Relaxed structures: Tl(0001) on V2C(111) (ζ-Fe2N structure)

The metal film is strained to fit the substrate, and the learned potential PET-MAD placed it. DFT then relaxed the substrate's upper half and the film's two nearest planes, with the rest of the film rigid.

The strained film alone (48 Tl atoms), relaxed in r2SCAN+rVV10:
48
Lattice="-3.0155 6.6322 0 -17.1577 -6.6322 0 0 0 29.1363" pbc="T T F"
Tl -11.709 -4.159 15.437
Tl -15.291 -3.695 15.443
Tl -5.906 -2.053 15.405
Tl -9.536 -1.406 15.417
Tl -13.142 -0.914 15.418
Tl -16.74 -0.38 15.428
Tl -3.837 0.728 15.425
Tl -7.443 1.345 15.44
Tl -11.122 1.887 15.409
Tl -1.71 3.37 15.405
Tl -5.271 4.05 15.424
Tl -0.158 0.167 15.462
Tl -15.263 -5.751 18.111
Tl -9.601 -3.46 18.084
Tl -13.22 -2.928 18.081
Tl -16.797 -2.4 18.051
Tl -3.856 -1.345 18.08
Tl -7.449 -0.746 18.051
Tl -11.088 -0.173 18.081
Tl -14.686 0.399 18.064
Tl -1.761 1.425 18.097
Tl -5.348 2.014 18.082
Tl -9.001 2.564 18.076
Tl -3.221 4.763 18.052
Tl -11.604 -4.117 20.632
Tl -15.217 -3.565 20.632
Tl -5.885 -1.907 20.632
Tl -9.498 -1.354 20.632
Tl -13.111 -0.801 20.632
Tl -16.725 -0.248 20.632
Tl -0.165 0.304 20.632
Tl -3.779 0.857 20.632
Tl -7.392 1.41 20.632
Tl -11.006 1.962 20.632
Tl -1.673 3.62 20.632
Tl -5.287 4.173 20.632
Tl -15.417 -5.591 23.39
Tl -9.697 -3.38 23.39
Tl -13.311 -2.828 23.39
Tl -16.924 -2.275 23.39
Tl -3.978 -1.17 23.39
Tl -7.592 -0.617 23.39
Tl -11.205 -0.064 23.39
Tl -14.819 0.489 23.39
Tl -1.872 1.594 23.39
Tl -5.486 2.147 23.39
Tl -9.099 2.699 23.39
Tl -3.38 4.91 23.39

The substrate's slab alone (36 C and 72 V atoms), relaxed in r2SCAN+rVV10:
108
Lattice="-3.0155 6.6322 0 -17.1577 -6.6322 0 0 0 29.1363" pbc="T T F"
V -17.626 0.775 5.5
V -10.901 0.775 5.5
V -4.177 0.775 5.5
V -14.906 0.414 6.039
V -8.181 0.414 6.039
V -1.457 0.414 6.039
C -13.227 -4.701 6.113
C -14.756 -1.559 6.149
C -8.032 -1.559 6.149
C -9.519 1.931 6.113
C -2.794 1.931 6.113
C -4.323 5.074 6.149
V -12.805 -1.429 6.28
V -6.08 -1.429 6.28
V -2.371 5.203 6.28
V -16.68 -1.666 6.545
V -9.956 -1.666 6.545
V -6.247 4.966 6.545
C -16.632 -3.611 6.844
C -9.908 -3.611 6.844
V -14.647 -3.432 6.836
C -6.199 3.021 6.844
V -10.938 3.2 6.836
V -4.213 3.2 6.836
C -18.098 -0.273 6.992
C -11.374 -0.273 6.992
C -4.649 -0.273 6.992
V -11.858 -3.661 7.198
V -8.149 2.971 7.198
V -1.425 2.971 7.198
V -16.526 -5.524 7.429
V -12.818 1.109 7.429
V -6.093 1.109 7.429
V -16.705 0.838 7.928
V -9.98 0.838 7.928
V -3.256 0.838 7.928
V -14.652 -0.921 8.219
V -7.927 -0.921 8.219
V -4.218 5.711 8.219
V -18.523 -1.198 8.692
V -11.799 -1.198 8.692
V -5.074 -1.198 8.692
V -16.447 -3.101 8.929
V -9.722 -3.101 8.929
V -6.013 3.531 8.929
C -16.924 -6.49 9.151
C -18.432 -3.174 9.151
C -11.707 -3.174 9.151
C -13.215 0.142 9.151
C -6.491 0.142 9.151
C -7.998 3.458 9.151
V -13.692 -3.331 9.323
V -9.983 3.301 9.323
V -3.259 3.301 9.323
V -14.596 1.538 9.69
V -7.872 1.538 9.69
V -1.147 1.538 9.69
C -15.058 -1.956 9.863
C -8.334 -1.956 9.863
C -16.57 1.375 9.874
C -9.846 1.375 9.874
C -3.122 1.375 9.874
C -4.625 4.676 9.863
V -15.543 -5.342 10.079
V -11.834 1.29 10.079
V -5.11 1.29 10.079
V -16.476 -0.606 10.328
V -9.752 -0.606 10.328
V -3.027 -0.606 10.328
V -13.633 -0.881 10.801
V -6.908 -0.881 10.801
V -3.199 5.751 10.801
V -18.3 -2.642 11.092
V -11.576 -2.642 11.092
V -7.867 3.99 11.092
V -15.463 -2.915 11.589
V -8.739 -2.915 11.589
V -5.03 3.717 11.589
V -13.407 -4.777 11.822
V -9.698 1.855 11.822
V -2.973 1.855 11.822
C -16.905 -1.53 12.026
C -10.181 -1.53 12.026
C -6.472 5.102 12.026
V -17.343 -5.005 12.181
C -15.358 -4.826 12.172
V -13.634 1.627 12.181
V -6.91 1.627 12.181
C -11.649 1.806 12.172
C -4.925 1.806 12.172
V -18.324 -0.139 12.467
V -11.6 -0.139 12.467
V -4.876 -0.139 12.467
V -15.476 -0.375 12.741
V -8.751 -0.375 12.741
V -2.027 -0.375 12.741
C -12.036 -3.736 12.907
C -13.524 -0.245 12.87
C -6.8 -0.245 12.87
C -8.327 2.896 12.907
C -1.603 2.896 12.907
C -3.091 6.387 12.87
V -13.375 -2.218 12.973
V -6.65 -2.218 12.973
V -2.941 4.414 12.973
V -17.373 -2.584 13.516
V -10.649 -2.584 13.516
V -6.94 4.048 13.516

The strained film alone (48 Tl atoms), relaxed in r2SCAN+rVV10:
48
Lattice="-3.0155 6.6322 0 -17.1577 -6.6322 0 0 0 29.1363" pbc="T T F"
Tl -12.656 -4.377 15.984
Tl -16.269 -3.824 15.984
Tl -6.936 -2.166 15.984
Tl -10.55 -1.613 15.984
Tl -14.163 -1.061 15.984
Tl -17.777 -0.508 15.984
Tl -1.217 0.045 15.984
Tl -4.83 0.597 15.984
Tl -8.444 1.15 15.984
Tl -12.057 1.703 15.984
Tl -2.725 3.361 15.984
Tl -6.338 3.914 15.984
Tl -16.309 -5.911 18.663
Tl -10.589 -3.7 18.663
Tl -14.203 -3.148 18.663
Tl -17.816 -2.595 18.663
Tl -4.87 -1.49 18.663
Tl -8.484 -0.937 18.663
Tl -12.097 -0.384 18.663
Tl -15.71 0.169 18.663
Tl -2.764 1.274 18.663
Tl -6.378 1.827 18.663
Tl -9.991 2.379 18.663
Tl -4.272 4.59 18.663
Tl -12.637 -4.371 21.246
Tl -16.251 -3.819 21.246
Tl -6.918 -2.161 21.246
Tl -10.531 -1.608 21.246
Tl -14.145 -1.055 21.246
Tl -17.759 -0.502 21.246
Tl -1.199 0.05 21.246
Tl -4.812 0.603 21.246
Tl -8.426 1.156 21.246
Tl -12.039 1.708 21.246
Tl -2.707 3.366 21.246
Tl -6.32 3.919 21.246
Tl -16.45 -5.845 24.004
Tl -10.731 -3.634 24.004
Tl -14.344 -3.082 24.004
Tl -17.958 -2.529 24.004
Tl -5.012 -1.424 24.004
Tl -8.625 -0.871 24.004
Tl -12.239 -0.318 24.004
Tl -15.852 0.234 24.004
Tl -2.906 1.34 24.004
Tl -6.519 1.892 24.004
Tl -10.133 2.445 24.004
Tl -4.414 4.656 24.004
